Relaxed surfaces of NiBr2PtSe2 (P-3m1)

Miller indices refer to the conventional cell with roughly a = 3.7 Å, c = 11.6 Å. A slab's termination, or an adsorbate's site, needn't be the most stable one. Unless it was free, the lattice is the bulk crystal's, which may come from another functional.

A (0001) slab (2 Br, 1 Ni, 1 Pt and 2 Se atoms, net moment 2 μB), relaxed in r2SCAN+rVV10 with the first 2 atoms held:
6
Lattice="3.6782 0 0 -1.8391 3.1854 0 0 0 22.8369" pbc="T T F"
Se 0 2.124 9.763
Br 1.839 1.062 12.917
Se 1.839 1.062 7.109
Pt 0 0 8.439
Ni 0 0 14.324
Br 0 2.124 15.73

A (10-16) slab (14 Br, 7 Ni, 7 Pt and 14 Se atoms, net moment 14 μB), relaxed in r2SCAN+rVV10:
42
Lattice="3.6782 0 0 0 22.4464 0 0 0 27.7486" pbc="T T F"
Br 0 3.878 7.4
Se 1.839 15.437 7.514
Br 1.839 0.845 8.77
Ni 1.839 3.302 8.913
Se 0 12.347 8.908
Pt 0 14.82 8.974
Br 0 20.584 10.41
Ni 0 0.672 10.525
Se 1.839 9.508 10.497
Pt 1.839 12.035 10.563
Se 1.839 14.549 10.643
Br 0 3.228 10.697
Br 1.839 17.9 12.107
Se 0 6.766 12.18
Pt 0 9.278 12.192
Se 0 11.776 12.237
Ni 1.839 20.43 12.168
Br 1.839 0.515 12.272
Br 0 15.245 13.83
Se 1.839 4.041 13.877
Pt 1.839 6.547 13.874
Se 1.839 9.053 13.872
Ni 0 17.77 13.874
Br 0 20.295 13.919
Se 0 1.318 15.511
Br 1.839 12.58 15.477
Pt 0 3.816 15.556
Se 0 6.329 15.568
Ni 1.839 15.111 15.581
Br 1.839 17.64 15.641
Br 0 9.867 17.051
Se 1.839 20.992 17.105
Pt 1.839 1.059 17.186
Ni 0 12.422 17.223
Se 1.839 3.587 17.251
Br 0 14.957 17.338
Se 0 0.748 18.841
Ni 1.839 9.792 18.836
Pt 0 20.721 18.775
Br 1.839 12.249 18.978
Se 1.839 20.104 20.235
Br 0 9.217 20.349

A (01-14) slab (10 Br, 5 Ni, 5 Pt and 10 Se atoms, net moment 10 μB), relaxed in r2SCAN+rVV10:
30
Lattice="3.6782 0 0 0 17.3467 0 0 0 23.4888" pbc="T T F"
Br 1.839 1.615 7.225
Se 1.839 10.2 7.215
Se 1.839 6.935 7.518
Pt 0 8.53 7.541
Br 1.839 15.62 7.679
Ni 0 17.253 7.729
Br 0 4.01 9.298
Se 0 12.612 9.344
Pt 1.839 10.935 9.638
Ni 1.839 2.312 9.69
Se 0 9.269 9.859
Br 0 0.579 10.097
Br 1.839 6.392 11.358
Se 1.839 15.026 11.45
Ni 0 4.679 11.744
Pt 0 13.353 11.744
Se 1.839 11.68 12.039
Br 1.839 2.967 12.131
Br 0 8.78 13.392
Se 0 0.09 13.629
Ni 1.839 7.047 13.799
Pt 1.839 15.771 13.851
Se 0 14.094 14.145
Br 0 5.349 14.191
Ni 0 9.452 15.76
Br 1.839 11.086 15.81
Pt 0 0.829 15.948
Se 1.839 2.424 15.97
Br 1.839 7.744 16.264
Se 1.839 16.506 16.274

A (10-14) slab (10 Br, 5 Ni, 5 Pt and 10 Se atoms, net moment 10 μB), relaxed in r2SCAN+rVV10:
30
Lattice="3.6782 0 0 0 17.3467 0 0 0 26.3709" pbc="T T F"
Br 0 5.643 7.216
Se 0 14.836 7.444
Ni 1.839 5.422 8.819
Pt 1.839 14.496 8.992
Br 1.839 2.996 9.227
Se 1.839 12.055 9.395
Br 0 5.758 10.577
Se 0 14.542 10.682
Ni 0 3.226 10.976
Pt 0 12.059 11.079
Br 0 0.738 11.43
Se 0 9.569 11.48
Br 1.839 3.451 12.714
Se 1.839 12.114 12.776
Ni 1.839 0.969 13.185
Pt 1.839 9.642 13.185
Se 1.839 7.169 13.595
Br 1.839 15.833 13.656
Br 0 1.199 14.94
Se 0 9.715 14.89
Pt 0 7.225 15.292
Ni 0 16.057 15.395
Se 0 4.742 15.689
Br 0 13.526 15.794
Se 1.839 7.228 16.976
Br 1.839 16.288 17.144
Pt 1.839 4.788 17.379
Ni 1.839 13.862 17.552
Se 0 4.448 18.927
Br 0 13.641 19.154
